Relaxed surfaces of Cs2Mg25H52 (I-42m)

Miller indices refer to the conventional cell with roughly a = 4.5 Å, c = 85.9 Å. A slab's termination, or an adsorbate's site, needn't be the most stable one. Unless it was free, the lattice is the bulk crystal's, which may come from another functional.

A (110) slab (8 Cs, 208 H and 100 Mg atoms), relaxed in r2SCAN+rVV10 with the first 132 atoms held:
316
Lattice="6.3141 0 0 -3.157 43.2124 0 0 0 29.5168" pbc="T T F"
Mg 3.157 0 13.18
Cs 0 1.971 13.18
H 3.157 2.07 13.18
Mg 3.157 4.454 13.18
Mg 0 5.822 13.18
H 1.913 5.89 13.18
H 4.401 5.89 13.18
Mg 3.157 7.393 13.18
Mg 0 8.854 13.18
H 1.922 8.876 13.18
H 4.392 8.876 13.18
Mg 3.157 10.374 13.18
Mg 0 11.861 13.18
H 1.923 11.867 13.18
H 4.391 11.867 13.18
Mg 3.157 13.366 13.18
Mg 0 14.861 13.18
H 1.923 14.863 13.18
H 4.391 14.863 13.18
Mg 3.157 16.362 13.18
Mg 0 17.859 13.18
H 1.923 17.86 13.18
H 4.391 17.86 13.18
Mg 3.157 19.358 13.18
Mg 0 20.857 13.18
H 1.923 20.857 13.18
H 4.391 20.857 13.18
Mg 3.157 22.356 13.18
Mg 0 23.854 13.18
H 1.923 23.854 13.18
H 4.391 23.854 13.18
Mg 3.157 25.353 13.18
H -1.924 26.852 13.18
Mg 0 26.851 13.18
H 1.924 26.852 13.18
Mg 3.157 28.352 13.18
Mg 0 29.847 13.18
H -1.924 29.85 13.18
H 1.924 29.85 13.18
Mg 3.157 31.352 13.18
Mg 0 32.839 13.18
H -1.924 32.851 13.18
H 1.924 32.851 13.18
Mg 3.157 34.359 13.18
Mg 0 35.819 13.18
H -1.926 35.858 13.18
H 1.926 35.858 13.18
Mg 3.157 37.391 13.18
H -1.833 38.824 13.18
Mg 0 38.759 13.18
H 1.833 38.824 13.18
H 0 41.143 13.18
Cs 3.157 41.242 13.18
H 0 7.354 14.411
H 0 10.361 14.413
H 0 13.362 14.413
H 0 16.36 14.413
H 0 19.358 14.413
H 0 22.355 14.413
H 0 25.353 14.413
H 0 28.349 14.414
H 0 31.345 14.414
H 0 34.337 14.415
H 0 37.322 14.424
H 0 4.389 14.504
H 1.579 0 14.758
H 4.736 0 14.758
H 3.157 4.389 15.013
H 3.157 7.354 15.105
H 3.157 10.361 15.104
H 3.157 13.362 15.104
H 3.157 16.36 15.103
H 3.157 19.358 15.103
H 3.157 22.355 15.103
H 3.157 25.353 15.103
H 3.157 28.349 15.103
H 3.157 31.345 15.103
H 3.157 34.337 15.102
H 3.157 37.322 15.093
Mg 0 0 16.337
Cs 3.157 1.971 16.337
H 0 2.07 16.337
Mg 0 4.454 16.337
Mg 3.157 5.822 16.337
H 1.244 5.89 16.337
H 5.07 5.89 16.337
Mg 0 7.393 16.337
H 1.235 8.876 16.337
Mg 3.157 8.854 16.337
H 5.079 8.876 16.337
Mg 0 10.374 16.337
H 1.234 11.867 16.337
Mg 3.157 11.861 16.337
H 5.08 11.867 16.337
Mg 0 13.366 16.337
H 1.234 14.863 16.337
Mg 3.157 14.861 16.337
H 5.08 14.863 16.337
Mg 0 16.362 16.337
H -1.234 17.86 16.337
H 1.234 17.86 16.337
Mg 3.157 17.859 16.337
Mg 0 19.358 16.337
H -1.234 20.857 16.337
H 1.234 20.857 16.337
Mg 3.157 20.857 16.337
Mg 0 22.356 16.337
H -1.234 23.854 16.337
H 1.234 23.854 16.337
Mg 3.157 23.854 16.337
Mg 0 25.353 16.337
H -1.233 26.852 16.337
H 1.233 26.852 16.337
Mg 3.157 26.851 16.337
Mg 0 28.352 16.337
Mg 3.157 29.847 16.337
H -1.233 29.85 16.337
H 1.233 29.85 16.337
Mg 0 31.352 16.337
Mg 3.157 32.839 16.337
H -1.233 32.851 16.337
H 1.233 32.851 16.337
Mg 0 34.359 16.337
Mg 3.157 35.819 16.337
H -1.232 35.858 16.337
H 1.232 35.858 16.337
Mg 0 37.391 16.337
H -1.324 38.824 16.337
H 1.324 38.824 16.337
Mg 3.157 38.759 16.337
H 3.157 41.143 16.337
Cs 0 41.242 16.337
H 0 4.026 8.228
Cs 3.157 2.411 8.294
H 3.157 10.406 8.699
H 3.157 13.379 8.731
H 3.157 16.368 8.731
H 3.157 19.362 8.729
H 3.157 22.357 8.728
H 3.157 25.352 8.728
H 3.157 28.344 8.729
H 3.157 31.33 8.729
H 3.157 34.3 8.705
H 3.157 37.319 8.681
H 3.157 7.319 8.824
H 1.492 0.279 8.943
H 4.822 0.279 8.943
Mg 3.157 8.917 9.791
Mg 3.157 11.885 9.832
Mg 3.157 14.875 9.835
Mg 3.157 17.87 9.833
Mg 3.157 20.867 9.832
Mg 3.157 23.864 9.832
Mg 3.157 26.86 9.833
Mg 3.157 29.854 9.835
Mg 3.157 32.844 9.835
Mg 3.157 35.824 9.794
Mg 0 0.457 9.904
H 1.185 8.863 9.896
H 5.129 8.863 9.896
H 1.182 11.863 9.902
H 5.132 11.863 9.902
H 1.182 14.861 9.901
H 5.132 14.861 9.901
H -1.183 17.858 9.898
H 1.183 17.858 9.898
H -1.183 20.854 9.895
H 1.183 20.854 9.895
H -1.183 23.849 9.895
H 1.183 23.849 9.895
H -1.183 26.842 9.897
H 1.183 26.842 9.897
H -1.183 29.832 9.9
H 1.183 29.832 9.9
H -1.184 32.817 9.904
H 1.184 32.817 9.904
H -1.19 35.788 9.901
H 1.19 35.788 9.901
Mg 3.157 38.739 9.935
Cs 0 41.309 9.883
Mg 0 4.22 10.004
H 1.246 5.891 9.958
H 5.068 5.891 9.958
H -1.273 38.657 9.972
H 1.273 38.657 9.972
Mg 0 7.303 10.131
Mg 0 10.345 10.115
Mg 0 13.359 10.112
Mg 0 16.364 10.111
Mg 0 19.365 10.11
Mg 0 22.364 10.11
Mg 0 25.361 10.111
Mg 0 28.358 10.112
Mg 0 31.355 10.114
Mg 0 34.353 10.117
Mg 0 37.372 10.12
Mg 3.157 6.03 10.179
H 3.157 40.617 10.211
H 0 2.349 10.426
H 3.157 4.438 11.243
H 3.157 10.39 11.23
H 3.157 13.369 11.242
H 3.157 16.357 11.24
H 3.157 19.348 11.238
H 3.157 22.341 11.237
H 3.157 25.332 11.238
H 3.157 28.321 11.24
H 3.157 31.306 11.243
H 3.157 34.287 11.237
H 3.157 7.525 11.309
H 3.157 37.241 11.253
H 1.649 0.033 11.936
H 4.665 0.033 11.936
H 0 4.547 11.863
H 0 7.4 11.991
H 0 10.37 11.97
H 0 13.361 11.964
H 0 16.356 11.962
H 0 19.35 11.96
H 0 22.345 11.959
H 0 25.339 11.96
H 0 28.331 11.962
H 0 31.32 11.965
H 0 34.299 11.972
H 0 37.257 11.99
H 3.157 4.506 17.646
H 3.157 7.379 17.605
H 3.157 10.357 17.587
H 3.157 13.355 17.575
H 3.157 16.354 17.569
H 3.157 19.351 17.567
H 3.157 22.347 17.566
H 3.157 25.343 17.567
H 3.157 28.339 17.569
H 3.157 31.335 17.574
H 3.157 34.324 17.582
H 3.157 37.294 17.581
H 0 7.56 18.241
H -1.575 43.154 18.176
H 1.575 43.154 18.176
H 0 10.41 18.329
H 0 13.387 18.302
H 0 16.373 18.294
H 0 19.361 18.292
H 0 22.35 18.292
H 0 25.34 18.293
H 0 28.33 18.296
H 0 31.318 18.303
H 0 34.305 18.328
H 0 37.239 18.308
H 0 4.48 18.388
Mg 0 42.693 19.233
Mg 3.157 4.636 19.41
Mg 0 6.138 19.381
Mg 3.157 7.543 19.427
Mg 3.157 10.488 19.418
Mg 3.157 13.448 19.413
Mg 3.157 16.418 19.409
Mg 3.157 19.396 19.408
Mg 3.157 22.377 19.408
Mg 3.157 25.36 19.408
Mg 3.157 28.343 19.408
Mg 3.157 31.326 19.411
Mg 3.157 34.312 19.415
Mg 3.157 37.321 19.406
H 0 40.774 19.409
H 1.972 14.912 19.644
H 4.342 14.912 19.644
H 1.972 17.89 19.638
H 4.342 17.89 19.638
H 1.973 20.872 19.637
H 4.341 20.872 19.637
H 1.973 23.857 19.637
H 4.341 23.857 19.637
H 1.973 26.842 19.639
H 4.341 26.842 19.639
H -1.973 29.827 19.644
H 1.973 29.827 19.644
Mg 0 38.594 19.6
H 1.931 6.027 19.74
H 4.383 6.027 19.74
H 1.967 8.974 19.704
H 4.348 8.974 19.704
H 1.97 11.939 19.664
H 4.344 11.939 19.664
Mg 0 11.976 19.711
Mg 0 14.939 19.696
Mg 0 17.911 19.693
Mg 0 20.888 19.691
Mg 0 23.868 19.691
Mg 0 26.848 19.692
Mg 0 29.823 19.694
H -1.973 32.814 19.658
Mg 0 32.786 19.703
H 1.973 32.814 19.658
Mg 0 35.722 19.748
H -1.971 35.803 19.681
H 1.971 35.803 19.681
H -1.884 38.717 19.66
H 1.884 38.717 19.66
Mg 0 9.036 19.753
Cs 0 1.92 20.03
Cs 3.157 41.093 20.09
H 3.157 3.108 20.265
H 0 7.401 20.737
H 0 13.448 20.825
H 0 16.415 20.812
H 0 19.391 20.808
H 0 22.371 20.807
H 0 25.351 20.808
H 0 28.33 20.812
H 0 31.301 20.823
H 3.157 0.203 20.858
H 0 10.488 20.871
H 0 34.254 20.867
H 0 37.267 20.884

A (112) slab (8 Cs, 208 H and 100 Mg atoms), relaxed in r2SCAN+rVV10 with the first 157 atoms held:
316
Lattice="6.3141 0 0 0 43.3276 0 0 0 31.0897" pbc="T T F"
H 3.157 25.375 12.43
Mg 3.157 8.83 12.458
H 1.235 8.852 12.46
H 5.079 8.852 12.46
Mg 0 10.346 12.569
H 3.157 28.364 12.649
H 0 37.363 12.625
H 1.234 11.836 12.678
Mg 3.157 11.829 12.677
H 5.08 11.836 12.678
Mg 0 13.33 12.787
H 1.234 14.823 12.896
Mg 3.157 14.821 12.896
H 5.08 14.823 12.896
H 3.157 31.352 12.867
Mg 0 16.318 13.005
H 1.234 17.812 13.115
Mg 3.157 17.812 13.115
H 5.08 17.812 13.115
H 3.157 34.336 13.084
Mg 0 19.307 13.224
H 1.234 20.802 13.333
Mg 3.157 20.801 13.333
H 5.08 20.802 13.333
H 3.157 37.314 13.292
Mg 0 22.296 13.442
H 1.579 43.213 13.388
H 4.736 43.213 13.388
H 3.157 4.28 13.454
H 3.157 7.245 13.577
H 1.234 23.791 13.551
Mg 3.157 23.791 13.551
H 5.081 23.791 13.551
Mg 0 25.286 13.661
H 3.157 10.244 13.798
H 1.233 26.781 13.77
Mg 3.157 26.779 13.77
H 5.081 26.781 13.77
Mg 0 28.276 13.879
H 0 4.243 13.961
H 3.157 13.237 14.017
H 1.233 29.771 13.988
Mg 3.157 29.767 13.988
H 5.081 29.771 13.988
Mg 0 31.268 14.098
H 3.157 16.227 14.236
H 1.233 32.764 14.207
Mg 3.157 32.751 14.206
H 5.081 32.764 14.207
H 0 7.194 14.27
Mg 0 34.267 14.317
Mg 3.157 35.724 14.423
H 1.232 35.763 14.426
H 5.083 35.763 14.426
H 0 10.194 14.487
H 3.157 19.217 14.454
Mg 0 37.291 14.538
H 1.324 38.721 14.642
Mg 3.157 38.656 14.637
H 4.99 38.721 14.642
H 0 13.186 14.705
H 3.157 22.206 14.672
H 3.157 41.033 14.811
Cs 0 41.132 14.818
H 0 16.177 14.924
H 3.157 25.195 14.891
Mg 3.157 43.098 14.962
Cs 0 1.735 15.105
H 3.157 1.834 15.113
H 0 19.166 15.142
H 3.157 28.184 15.109
Mg 3.157 4.212 15.286
H 3.157 31.172 15.328
Mg 0 5.576 15.386
H 1.913 5.644 15.391
H 4.401 5.644 15.391
H 0 22.156 15.361
Mg 3.157 7.143 15.501
H 3.157 34.156 15.547
Mg 0 8.6 15.607
H 1.922 8.622 15.609
H 4.392 8.622 15.609
H 0 25.145 15.579
Mg 3.157 10.116 15.718
Mg 0 11.599 15.826
H 1.923 11.606 15.827
H 4.391 11.606 15.827
H 0 28.134 15.797
H 3.157 37.133 15.773
Mg 3.157 13.1 15.936
Mg 0 14.591 16.045
H 1.923 14.593 16.045
H 4.391 14.593 16.045
H 0 31.122 16.015
Mg 3.157 16.088 16.154
H 0 34.106 16.232
Mg 0 17.582 16.263
H 1.923 17.582 16.263
H 4.391 17.582 16.263
Mg 3.157 19.077 16.372
H 0 37.084 16.441
Mg 0 20.571 16.482
H 1.923 20.572 16.482
H 4.391 20.572 16.482
H 1.579 42.983 16.536
H 4.736 42.983 16.536
H 0 4.05 16.602
Mg 3.157 22.066 16.591
H 0 7.015 16.726
Mg 0 23.56 16.7
H 1.923 23.561 16.7
H 4.391 23.561 16.7
Mg 3.157 25.056 16.809
H 0 10.014 16.946
Mg 0 26.549 16.918
H 1.924 26.551 16.918
H 4.391 26.551 16.918
Mg 3.157 28.046 17.028
H 3.157 4.013 17.11
Mg 0 29.537 17.137
H 1.924 29.541 17.137
H 4.39 29.541 17.137
H 0 13.007 17.166
Mg 3.157 31.038 17.246
H 3.157 6.964 17.418
H 0 15.997 17.384
Mg 0 32.521 17.355
H 1.924 32.534 17.356
H 4.39 32.534 17.356
Mg 3.157 34.037 17.465
H 3.157 9.964 17.636
H 0 18.987 17.603
Mg 0 35.494 17.572
H 1.926 35.533 17.575
H 4.389 35.533 17.575
Mg 3.157 37.061 17.686
H 0 21.976 17.821
Mg 0 38.425 17.786
H 1.833 38.491 17.791
H 4.481 38.491 17.791
H 3.157 12.956 17.854
H 0 24.965 18.04
H 0 40.803 17.96
Cs 3.157 40.902 17.967
H 3.157 15.947 18.072
Mg 0 42.868 18.111
Cs 3.157 1.505 18.254
H 0 1.604 18.261
H 3.157 18.936 18.291
H 0 27.954 18.258
Mg 0 3.982 18.435
Mg 3.157 5.346 18.535
H 1.244 5.414 18.54
H 5.07 5.414 18.54
H 3.157 21.926 18.509
H 0 30.942 18.476
Mg 0 6.913 18.649
H 0.02 10.794 8.101
H 0.011 13.757 8.33
H 0.003 16.68 8.576
H 0.002 19.646 8.789
H 4.462 9.272 9.042
H 0.001 22.623 9.003
H 1.817 9.23 9.124
H 0 25.607 9.219
Mg 6.293 9.293 9.262
Mg 6.308 12.165 9.298
H 4.343 12.115 9.427
H 0 28.591 9.437
Mg 3.134 10.417 9.46
H 1.958 12.107 9.456
Mg 0 15.098 9.574
Mg 3.153 13.511 9.739
H 1.973 15.087 9.66
H 4.34 15.087 9.65
H 6.313 31.572 9.653
Mg 0.001 18.065 9.785
H 0 34.542 9.845
H 1.974 18.068 9.858
H 4.341 18.068 9.855
Mg 3.158 16.526 9.953
Mg 0.001 21.043 9.997
H 1.974 21.05 10.065
H 4.341 21.05 10.064
H 6.27 37.565 10.069
H 6.252 7.613 10.213
Mg 3.158 19.521 10.167
Mg 0 24.028 10.211
H 1.974 24.033 10.272
H 4.341 24.033 10.272
Mg 3.158 22.512 10.382
Mg 0 27.014 10.428
H 1.974 27.019 10.485
H 4.341 27.018 10.486
H 5.664 43.276 10.498
Mg 3.158 25.501 10.588
Mg 0.001 30.001 10.647
H 6.295 10.629 10.687
H 1.975 30.005 10.703
H 4.341 30.004 10.706
Mg 3.158 28.491 10.806
H 6.309 13.55 10.868
Mg 0.002 32.985 10.862
H 1.976 32.989 10.919
H 4.342 32.99 10.925
Mg 3.159 31.484 11.024
Mg 0.015 35.959 11.043
H 6.313 16.513 11.087
H 1.986 35.972 11.122
H 4.361 35.959 11.146
Cs 3.273 41.355 11.109
H 1.893 4.318 11.155
H 3.204 7.358 11.201
Mg 3.159 34.48 11.242
H 0 19.481 11.296
H 1.944 38.824 11.258
Cs 3.466 2.146 11.359
H 3.163 10.444 11.381
Mg 3.214 37.501 11.45
Mg 0.052 38.867 11.419
H 0 22.458 11.508
H 4.462 38.879 11.452
H 4.883 4.965 11.623
H 3.158 13.446 11.602
H 0 25.438 11.724
H 3.158 16.43 11.806
H 0.001 28.419 11.942
H 0.112 40.77 11.882
Mg 0.016 7.502 11.999
H 3.158 19.413 12.015
Mg 6.302 0.165 12.14
Mg 0.292 4.363 12.135
Mg 2.976 5.773 12.094
H 0.162 2.125 12.209
H 3.157 22.396 12.228
H 0.002 31.4 12.16
H 0.01 34.385 12.368
H 1.047 6.065 12.462
H 6.298 33.923 18.697
Mg 3.122 8.461 18.759
Mg 6.278 9.912 18.756
H 3.154 24.912 18.76
H 1.165 8.391 18.919
H 6.301 36.879 18.903
H 5.081 8.336 18.981
Mg 6.298 12.897 18.987
H 3.15 27.896 18.981
H 1.162 11.357 19.133
H 5.103 11.353 19.15
Mg 3.131 11.394 19.16
Mg 6.308 15.876 19.21
H 3.141 30.879 19.201
H 1.174 14.352 19.341
H 5.12 14.352 19.349
Mg 3.147 14.369 19.359
Mg 6.311 18.855 19.431
H 3.118 33.856 19.437
H 1.179 17.342 19.554
Mg 3.152 17.346 19.58
H 5.126 17.342 19.558
H 3.062 36.784 19.623
Mg 6.311 21.835 19.651
H 1.322 42.683 19.706
H 2.942 6.783 19.8
H 1.181 20.329 19.769
Mg 3.154 20.325 19.798
H 5.127 20.328 19.772
Mg 6.308 24.816 19.872
H 1.179 23.313 19.991
Mg 3.153 23.304 20.031
H 5.126 23.313 19.992
H 3.103 9.727 20.137
Mg 6.302 27.797 20.091
H 6.114 3.708 20.245
H 3.289 4.353 20.248
H 1.175 26.297 20.214
H 5.122 26.296 20.214
H 4.384 42.671 20.166
Mg 3.148 26.281 20.264
Mg 6.289 30.779 20.309
H 3.136 12.782 20.385
H 1.166 29.28 20.434
H 5.113 29.279 20.431
Mg 3.139 29.256 20.481
Mg 6.26 33.765 20.528
H 3.147 15.767 20.588
Mg 3.12 32.221 20.703
H 1.146 32.265 20.66
H 5.093 32.26 20.654
Mg 6.185 36.777 20.727
H 0.306 6.367 20.847
H 3.152 18.751 20.804
H 1.103 35.25 20.907
H 5.045 35.241 20.87
H 3.153 21.73 21.025
Mg 3.077 35.16 20.958
Mg 3.007 38.052 21.01
H 4.893 38.162 20.997
H 2.929 40.254 20.987
Mg 2.74 42.231 21.018
H 1.124 38.142 21.116
Mg 5.255 5.074 21.28
Mg 2.203 6.044 21.279
H 3.151 24.71 21.263
H 2.762 1.615 21.366
H 3.145 27.692 21.488
H 3.131 30.663 21.71
Cs 6.13 1.189 21.801
Mg 3.001 3.318 21.848
Cs 6.093 40.47 21.815
H 3.11 33.615 21.963
H 3.895 6.11 22.068
H 3.081 36.633 22.192
H 1.655 4.492 22.307
H 4.697 3.652 22.458
H 1.975 42.516 22.611

A (1 0 11) slab (6 Cs, 156 H and 75 Mg atoms), relaxed in r2SCAN+rVV10 with the first 85 atoms held:
237
Lattice="4.4647 0 0 -2.2324 49.7022 0 0 0 27.979" pbc="T T F"
H 3.105 13.891 12.026
Mg 2.232 15.624 12.007
H 1.36 17.358 11.989
H 1.353 41.153 12.121
Mg 2.232 42.895 12.098
H -1.359 44.615 12.072
H 3.593 18.904 12.307
Mg 0 20.641 12.29
H 0.872 22.375 12.273
H 0 34.261 12.328
Mg 2.232 34.261 12.328
H -0.872 49.618 12.348
H 0.872 46.148 12.382
Mg 0 47.882 12.365
H 1.353 27.369 12.535
Mg 0 3.196 12.648
H 0.872 4.93 12.629
H 3.105 23.907 12.583
Mg 2.232 25.628 12.557
H 3.592 1.462 12.666
H 3.105 6.473 12.946
Mg 2.232 8.207 12.928
H 1.36 9.941 12.91
H -0.936 28.88 12.914
H 3.592 11.485 13.226
Mg 0 13.219 13.208
H 0.872 14.953 13.191
Cs 0 31.445 13.295
Mg 0 40.426 13.263
H -0.871 42.188 13.263
H 2.232 36.061 13.35
H 0.936 38.717 13.369
H 3.105 16.496 13.506
Mg 2.232 18.229 13.487
H 1.36 19.963 13.469
H 1.359 43.752 13.59
Mg 2.232 45.486 13.571
H -1.36 47.216 13.55
Mg 2.232 0.788 13.847
H 1.36 2.523 13.83
H -0.872 21.513 13.789
Mg 0 23.255 13.776
H 0.871 24.989 13.76
H 0.872 48.756 13.865
Mg 2.232 28.183 14.009
H 3.592 4.068 14.146
Mg 0 5.802 14.128
H 0.872 7.535 14.11
H 3.112 26.5 14.064
H 2.232 33.158 14.268
H 3.105 9.079 14.426
Mg 2.232 10.813 14.408
H 1.36 12.547 14.391
Mg 2.232 38.134 14.528
H -1.353 39.817 14.473
H 3.593 14.092 14.707
Mg 0 15.826 14.69
H 0.872 17.56 14.672
H -0.872 44.803 14.748
H 0.871 41.328 14.777
Mg 0 43.062 14.761
H 1.359 22.564 14.947
H 0.872 0.118 15.031
H 3.105 19.101 14.986
Mg 2.232 20.83 14.966
Mg 2.232 48.088 15.049
H 1.36 46.354 15.068
H 0.936 27.6 15.168
H 2.232 30.256 15.187
Cs 0 34.872 15.242
H 3.105 1.661 15.346
Mg 2.232 3.395 15.328
H 1.36 5.129 15.311
H -0.871 24.128 15.274
Mg 0 25.891 15.274
H 3.592 6.673 15.627
Mg 0 8.407 15.609
H 0.872 10.141 15.591
H -0.936 37.437 15.623
H 3.105 11.685 15.907
Mg 2.232 13.418 15.889
H 1.36 15.152 15.871
H 1.353 38.948 16.002
Mg 2.232 40.689 15.98
H -1.359 42.409 15.953
H 1.504 28.822 8.04
H -1.582 46.608 8.04
H 1.196 43.526 8.082
H -0.27 36.847 8.221
H 1.555 1.98 8.334
H 3.39 21.287 8.251
H 0.752 24.287 8.317
H 1.051 48.666 8.267
H -1.118 26.054 8.431
Mg 2.168 45.003 8.54
H 3.396 3.994 8.559
H 0.68 6.996 8.619
Mg -0.037 22.687 8.731
H 2.322 31.586 8.738
Mg 2.3 0.371 8.77
H 3.298 9.005 8.84
Mg 2.278 27.366 8.849
Mg 2.444 37.013 8.833
H 1.561 12.011 8.901
Mg -0.068 5.387 9.05
H 3.431 13.986 9.147
H 0.717 16.996 9.165
Mg 2.295 10.397 9.328
Cs 0.007 33.371 9.315
Mg 1.921 30.017 9.436
H 0.874 40.941 9.375
Mg 0.191 42.646 9.496
H -0.865 44.321 9.461
Mg 2.178 47.719 9.506
Mg -0.03 15.393 9.583
H 3.153 18.751 9.562
Mg 2.414 20.365 9.691
H 1.358 22.014 9.696
H 2.132 38.565 9.734
H 1.203 46.02 9.747
H -1.309 49.36 9.737
Mg 2.277 3.04 9.808
Mg -0.026 25.329 9.8
H 0.873 27.015 9.943
H 3.264 1.352 10.02
H 1.296 4.678 10.035
H -1.008 23.693 9.958
H 3.143 28.643 9.976
H 2.13 35.623 9.979
Mg -0.046 8.053 10.09
H 3.433 6.37 10.302
H 0.932 9.689 10.316
Mg 2.291 13.05 10.393
H -1.403 42.074 10.441
H 3.254 11.367 10.592
H 1.334 14.692 10.576
Mg 2.201 40.331 10.597
Mg 0.015 18.042 10.685
H 0.896 19.787 10.736
H -0.967 47.011 10.841
H 3.538 16.333 10.902
H 0.8 29.77 10.876
H 0.947 43.63 10.887
Mg -0.055 45.32 10.937
H 0.96 2.31 11.139
H 3.2 21.365 11.076
H 1.288 24.718 11.075
H 1.293 48.58 11.076
Mg 0.035 0.596 11.204
Mg 2.199 23.019 11.154
H -0.984 26.328 11.241
H 2.24 32.845 11.224
H 3.166 3.899 11.372
H 1.27 7.325 11.426
Mg -0.061 28.072 11.391
Mg 2.195 5.614 11.482
Cs -0.032 37.081 11.491
H 3.533 8.907 11.658
H 0.945 12.334 11.698
H -0.883 39.744 11.687
Mg 0.033 10.623 11.767
Mg -0.021 18.423 16.138
H 3.55 16.668 16.214
H 0.934 20.123 16.229
H -0.067 32.149 16.166
Mg 2.291 32.087 16.211
Mg 0.038 45.657 16.223
H 0.949 43.943 16.268
H -0.925 47.373 16.305
Mg 2.285 23.42 16.416
Mg -0.038 0.981 16.5
H 3.198 21.691 16.457
H 1.289 25.082 16.506
H 1.271 48.961 16.54
H 0.933 2.68 16.599
H -0.93 26.574 16.725
H 3.192 4.268 16.827
Mg 2.268 5.997 16.778
H 1.29 7.69 16.893
Mg -0.06 10.977 17.048
H -0.919 39.937 17.019
H 3.494 9.262 17.113
H 0.956 12.63 17.102
H 2.313 34.195 17.091
H 1.263 17.678 17.272
Mg -0.128 38.099 17.358
H 1.329 41.565 17.432
H -1.217 44.909 17.383
H 3.112 14.219 17.458
Mg 2.22 15.994 17.523
Cs -0.096 29.246 17.512
H 3.549 19.335 17.584
H 1.035 22.636 17.574
Mg 2.285 43.218 17.616
H 1.203 0.209 17.669
H 0.467 36.275 17.669
H 0.94 46.596 17.656
Mg 0.053 20.986 17.806
H 3.525 1.905 17.938
H 3.128 24.31 17.901
H 2.189 31.409 17.925
Mg -0.043 48.238 17.882
H 1.032 5.221 17.955
Mg 2.182 26.019 17.957
Mg 0.042 3.553 18.166
H 3.162 6.918 18.23
H 1.187 10.233 18.233
H 2.761 37.546 18.171
Mg 2.176 35.848 18.306
Mg -0.061 40.819 18.386
Mg 2.18 8.572 18.462
H 3.559 11.949 18.501
Mg 0.163 13.626 18.5
H 0.91 15.231 18.632
Mg 2.18 18.646 18.573
H 2.041 27.65 18.685
Mg 2.297 45.887 18.654
Mg 0.087 23.648 18.823
H -1.014 42.275 18.811
Mg 2.166 1.199 18.93
H 0.539 39.187 18.867
H 2.915 17.033 19.016
H 1.164 20.019 19.058
H 1.558 44.277 19.08
H -1.157 47.275 19.127
Mg 0.065 6.215 19.21
Cs 0.009 33.014 19.249
H -0.655 22.027 19.276
H 1.071 25.051 19.316
H 0.687 49.286 19.346
H 1.149 2.576 19.414
Mg 2.153 11.265 19.451
H 3.782 4.597 19.633
H 1.075 7.594 19.707
H 2.263 34.917 19.831
H 2.894 9.65 19.916
H 1.127 12.674 19.924
